Relaxed structures: amorphous Sc36Al35Hf29 oxide

A learned potential made each cell by melting and quenching, and DFT then relaxed it at 0 K.

A cell of the glass, with its volume free (Al13Hf11O61Sc13), relaxed in r2SCAN+rVV10:
98
Lattice="10.548 0 0 0 10.548 0 0 0 10.548" pbc="T T T"
Al 4.932 6.845 0.049
O 7.745 1.696 0.202
O 5.313 10.433 0.221
Sc 0.658 6.872 0.257
O 6.505 7.653 0.349
Al 0.962 3.561 0.915
O 6.936 4.601 0.855
O 9.713 3.364 1.031
O 9.464 6.53 1.293
O 1.503 5.101 1.369
O 3.178 9.68 1.364
Sc 6.276 2.604 1.454
Al 2.474 0.846 1.578
O 4.236 6.235 1.579
Hf 10.066 0.918 1.712
O 1.305 2.14 1.801
O 1.711 7.56 1.844
Sc 8.009 8.035 1.784
Hf 8.771 4.831 2.141
Al 2.574 6.105 2.315
O 9.097 9.693 2.306
Hf 5.054 10.011 2.256
O 1.077 10.35 2.409
O 6.414 0.942 2.645
O 4.825 3.556 2.575
Sc 5.725 5.308 2.665
O 3.796 1.138 2.784
Al 2.195 8.96 2.801
O 7.443 3.477 3.032
O 7.532 6.302 2.954
O 6.351 8.676 3.011
O 9.43 1.683 3.348
O 3.793 8.967 3.636
Al 4.352 2.452 3.861
O 9.612 4.961 4.024
Hf 7.6 1.665 4.069
O 2.314 6.063 4.069
Sc 9.961 9.577 4.156
O 5.231 6.009 4.417
O 1.324 8.629 4.397
O 3.227 3.379 4.829
O 9.532 7.678 4.847
Sc 5.184 8.1 4.775
Sc 8.043 6.353 4.901
O 5.79 2.293 5.016
O 8.281 0.105 5.261
Hf 0.837 6.845 5.321
O 0.338 0.251 5.39
Al 9.779 3.901 5.41
Sc 3.682 5.249 5.514
O 0.556 2.824 5.568
O 8.416 2.753 5.729
O 3.087 0.904 5.771
O 5.54 9.872 5.833
Al 2.222 2.448 5.909
O 6.888 7.634 5.913
Sc 1.812 9.865 6.253
O 7.472 5.061 6.414
O 9.984 5.305 6.621
O 1.999 5.585 6.641
O 4.206 7.098 6.608
Sc 7.362 9.423 6.645
Hf 9.665 1.165 6.689
Al 4.431 0.287 6.758
Hf 6.515 3.057 6.783
O 5.061 4.396 6.879
O 1.194 8.041 6.901
Sc 5.885 6.23 7.312
O 9.264 9.765 7.489
O 2.307 2.896 7.637
O 5.358 1.488 7.668
O 10.082 2.82 7.834
O 3.386 9.794 7.776
O 0.907 0.534 7.915
Al 8.559 5.362 7.916
O 7.93 1.516 8.059
Hf 0.933 4.503 8.061
Sc 2.674 7.29 8.08
O 7.7 6.851 8.35
O 6.702 9.51 8.606
O 7.451 3.971 8.654
Al 1.746 1.79 8.932
O 9.709 4.928 9.211
O 1.649 5.965 9.231
Hf 10.308 9.733 9.171
O 5.291 5.679 9.322
Hf 6.403 0.922 9.384
Al 7.445 8.159 9.477
Hf 9.124 2.834 9.577
O 3.883 7.813 9.658
O 1.307 8.62 9.691
O 1.032 3.195 9.771
Al 6.165 4.292 9.831
Sc 3.417 9.705 9.873
O 5.466 2.716 10.113
O 10.13 0.926 10.171
O 8.942 8.683 10.234
O 2.565 0.993 10.264

A cell of the glass, with its volume free (Al13Hf11O61Sc13), relaxed in r2SCAN+rVV10:
98
Lattice="10.3523 0 0 0 10.3523 0 0 0 10.3523" pbc="T T T"
Hf 0.384 6.47 0.003
O 5.491 2.511 0.219
O 7.359 9.026 0.221
Sc 1.163 9.685 0.21
O 4.692 7.839 0.515
O 7.23 4.429 0.659
Sc 5.658 5.994 0.801
Al 3.098 7.186 0.843
O 3.569 5.44 0.869
O 5.068 0.065 1.024
O 7.715 1.581 0.996
Sc 3.73 1.834 1.172
O 1.495 7.834 1.342
O 9.29 6.84 1.434
O 2.469 0.167 1.49
O 9.814 10.012 1.628
Sc 8.938 4.817 1.695
O 1.125 5.372 1.831
Hf 8.288 8.643 1.967
Sc 6.598 2.933 2.146
O 9.99 2.897 2.06
O 6.64 7.253 2.263
Hf 5.219 8.835 2.316
O 5.379 4.839 2.43
O 2.539 3.281 2.649
O 3.734 7.257 2.719
O 4.924 2.111 2.831
Al 0.866 3.874 2.938
Hf 3.447 5.03 2.895
Sc 9.728 1.065 3.017
O 7.016 9.782 3.137
Al 2.234 9.972 3.127
Hf 0.585 6.941 3.182
O 7.577 4.448 3.263
O 9.907 5.111 3.677
O 9.231 7.922 3.666
O 3.947 9.952 3.671
O 1.295 0.919 3.79
O 7.996 1.987 3.766
Sc 6.295 6.039 3.942
O 1.697 8.526 3.935
Al 4.552 1.169 4.203
O 2.027 5.84 4.238
O 0.723 3.323 4.739
O 4.478 5.294 4.735
O 5.376 7.851 4.686
Al 7.509 0.513 4.797
Hf 8.651 3.748 4.797
Sc 3.296 7.627 4.825
O 9.332 10.277 4.766
Al 1.722 1.931 5.134
O 3.466 2.027 5.311
O 7.796 6.322 5.331
O 5.858 1.138 5.371
Hf 8.942 8.089 5.642
O 0.359 7.129 5.839
O 7.328 9.431 5.912
Sc 1.013 5.221 6.026
O 6.992 3.885 6.096
O 8.506 1.746 6.239
Al 9.804 0.535 6.407
Al 4.243 5.421 6.447
O 1.03 1.281 6.612
O 9.467 4.503 6.566
Hf 5.845 8.344 6.649
O 3.799 8.842 6.555
O 2.746 6.309 6.746
Hf 4.947 2.212 6.884
Al 7.335 5.685 6.99
O 5.62 6.318 7.007
O 9.898 9.276 7.168
O 4.061 3.93 7.337
Al 7.996 2.958 7.442
O 7.756 7.486 7.527
Sc 1.213 7.806 7.77
O 3.635 1.197 7.958
O 1.434 4.101 7.981
Al 3.764 9.776 8.07
O 6.476 2.338 8.304
O 0.041 6.246 8.295
O 5.547 9.687 8.331
Sc 1.689 2.099 8.425
Al 9.903 4.503 8.396
O 7.72 4.596 8.397
O 9.479 2.753 8.476
Sc 8.526 8.904 8.82
O 2.328 9.235 8.88
O 8.313 0.494 9.038
Hf 3.184 4.733 9.224
O 5.189 5.038 9.379
Al 6.417 3.79 9.534
O 2.292 6.612 9.551
O 10.248 8.341 9.627
O 0.773 1.106 9.816
Hf 6.465 0.61 10.016
O 2.831 2.972 9.984
O 9.897 4.626 10.212
Sc 9.378 1.861 10.251

A cell of the glass, with its volume free (Al13Hf11O64Sc15), relaxed in r2SCAN+rVV10:
103
Lattice="10.5581 0 0 0 10.5581 0 0 0 10.5581" pbc="T T T"
O 3.735 10.265 0.193
Hf 5.474 3.468 0.563
Sc 2.561 6.124 0.556
Sc 10.173 9.841 0.682
Sc 9.082 2.558 0.76
O 6.947 8.328 0.816
Hf 2.187 0.923 1.049
O 0.108 1.314 1.214
O 3.274 2.82 1.247
Al 1.538 3.756 1.598
Sc 5.301 10.004 1.729
O 5.703 1.616 1.773
O 10.272 3.933 1.831
O 7.906 5.912 1.901
O 7.489 3.501 1.99
O 1.452 9.796 2.209
O 5.009 4.363 2.396
O 2.106 5.266 2.369
O 3.678 0.562 2.516
O 9.362 9.544 2.518
Al 9.471 5.289 2.582
Hf 7.833 7.917 2.597
O 9.895 6.988 2.684
Al 6.969 2.092 2.899
O 1.705 2.381 2.862
O 8.563 1.385 2.998
O 6.781 9.815 2.987
Hf 3.99 2.572 3.232
O 4.375 8.766 3.33
Hf 6.682 4.889 3.421
O 6.257 6.944 3.394
Sc 0.044 1.519 3.53
O 1.908 7.568 3.805
Hf 0.151 8.425 3.835
Hf 2.801 9.882 3.822
Al 8.232 10.324 3.765
Al 2.341 5.733 4.087
O 5.983 2.771 4.198
O 8.826 4.847 4.167
Al 4.992 7.535 4.466
O 8.552 8.561 4.526
O 3.262 4.001 4.564
O 0.766 10.396 4.632
O 3.207 1.32 4.805
O 10.555 2.748 5.095
O 3.737 6.406 5.121
O 1.044 5.2 5.275
O 6.315 5.372 5.316
O 8.123 0.433 5.376
Al 9.947 4.401 5.479
Sc 1.927 2.926 5.766
O 3.065 9.336 5.83
O 0.247 8.304 5.874
O 5.775 8.077 5.998
O 5.295 0.225 6.179
Sc 4.655 4.54 6.161
Sc 8.958 9.337 6.411
Al 1.251 9.778 6.449
Al 6.89 0.821 6.527
Al 3.695 0.993 6.543
Sc 7.058 6.666 6.832
Sc 2.34 6.856 6.819
O 1.879 0.898 6.918
Al 4.593 9.15 6.86
O 3.844 2.74 6.956
O 9.159 4.502 7.085
O 10.32 10.27 7.54
O 3.41 5.277 7.631
O 8.656 7.797 7.628
O 7.17 2.119 7.667
O 1.267 3.226 7.723
O 6.096 5.075 7.685
O 1.689 8.632 7.843
O 7.484 10.208 7.784
O 0.774 6.171 7.943
O 3.999 7.811 7.953
O 3.94 10.389 8.135
Sc 7.568 3.944 8.501
Hf 0.676 1.247 8.594
Sc 10.555 7.853 8.621
Hf 0.064 4.504 8.758
Sc 3.12 3.488 8.882
O 6.586 7.341 8.899
Sc 4.86 6.178 9.059
Al 7.463 1.151 9.192
O 9.857 2.581 9.315
Al 4.575 0.687 9.521
O 4.801 2.396 9.508
Hf 2.861 8.775 9.526
Hf 7.564 9.016 9.452
O 2.286 1.769 9.689
O 8.952 5.122 9.675
O 6.174 0.036 9.914
O 1.161 10.195 9.966
O 8.731 0.236 10.122
O 7.35 2.625 10.174
O 3.934 4.795 10.239
O 6.379 5.011 10.186
O 1.414 7.525 10.232
O 9.255 8.166 10.231
O 1.387 4.435 10.385
Sc 7.697 6.357 10.51
O 3.989 7.429 10.546

A cell of the glass, with its volume free (Al13Hf11O61Sc13), relaxed in r2SCAN+rVV10:
98
Lattice="10.5576 0 0 0 10.5576 0 0 0 10.5576" pbc="T T T"
O 2.355 1.285 0.039
O 2.498 3.926 0.074
O 0.072 2.796 0.252
O 8.045 1.354 0.443
Sc 1.46 5.652 0.424
O 5.558 0.038 0.523
Sc 4.672 7.64 0.515
Sc 3.532 10.407 0.756
O 0.248 10.376 0.931
Sc 6.15 2.004 0.964
O 8.467 8.657 1.21
O 4.736 5.846 1.329
O 0.803 7.246 1.355
Al 10.294 8.686 1.353
O 4.449 3.282 1.529
Hf 9.762 1.529 1.553
O 3.25 8.689 1.677
Hf 2.365 2.643 1.788
Hf 7.105 9.838 2.165
O 3.432 1.014 2.404
O 1.107 4.791 2.401
O 5.749 8.305 2.471
O 8.821 2.945 2.676
O 6.32 1.046 2.795
O 8.785 0.27 2.943
O 0.727 2.137 2.876
Hf 4.672 4.794 3.033
O 10.513 8.554 3.2
Hf 1.142 6.769 3.304
O 6.358 5.76 3.439
O 3.23 6.406 3.45
Sc 3.872 8.514 3.477
O 3.189 3.345 3.742
Hf 10.29 3.766 3.768
Sc 4.682 1.578 3.936
O 5.961 3.271 3.925
Al 6.653 7.427 3.938
Sc 7.731 1.907 4.244
O 7.38 9.107 4.185
O 10.378 5.766 4.458
Sc 9.519 9.723 4.566
O 4.053 10.179 4.693
O 8.528 3.766 4.996
O 1.914 7.687 5.026
O 5.144 7.728 4.985
O 7.833 6.668 5.066
Hf 6.836 4.773 5.29
O 4.614 4.989 5.271
O 6.259 0.956 5.438
O 9.101 0.936 5.518
Al 3.346 3.73 5.468
O 0.514 3.124 5.563
Al 9.41 6.611 5.732
Sc 5.907 9.512 5.822
O 0.98 10.294 5.821
Hf 3.564 6.662 5.863
O 3.806 2.113 6.018
O 9.942 8.254 6.013
O 2.295 4.946 6.2
Hf 2.979 0.15 6.415
Al 1.115 8.533 6.401
O 6.201 3.303 6.623
Sc 0.005 1.425 6.726
Al 0.695 4.471 6.725
Al 5.572 1.708 6.94
O 2.938 8.796 6.94
O 10.151 5.788 7.122
O 7.121 5.531 7.204
O 4.787 0.127 7.368
O 6.292 8.476 7.437
O 4.044 6.67 7.689
O 1.872 0.864 7.98
O 0.768 3.412 8.141
O 1.163 7.752 8.096
Al 6.676 6.94 8.31
O 6.572 1.589 8.473
Hf 6.737 3.917 8.46
O 9.865 0.842 8.572
Al 2.985 7.745 8.609
O 4.287 3.241 8.705
Al 10.169 6.933 8.7
O 8.599 3.176 8.833
O 8.411 7.173 8.792
Sc 2.463 2.553 9.033
Sc 5.81 9.841 8.997
Al 8.192 1.222 9.173
O 7.801 10.033 9.241
O 5.834 5.663 9.258
Al 10.132 3.75 9.442
Sc 0.644 10.316 9.506
O 3.748 9.067 9.608
O 10.479 5.479 9.739
O 10.156 8.515 9.908
O 3.051 6.539 10.046
O 6.371 8.076 10.02
Al 8.237 8.508 9.965
Hf 4.499 4.585 10.317
O 6.325 3.599 10.454
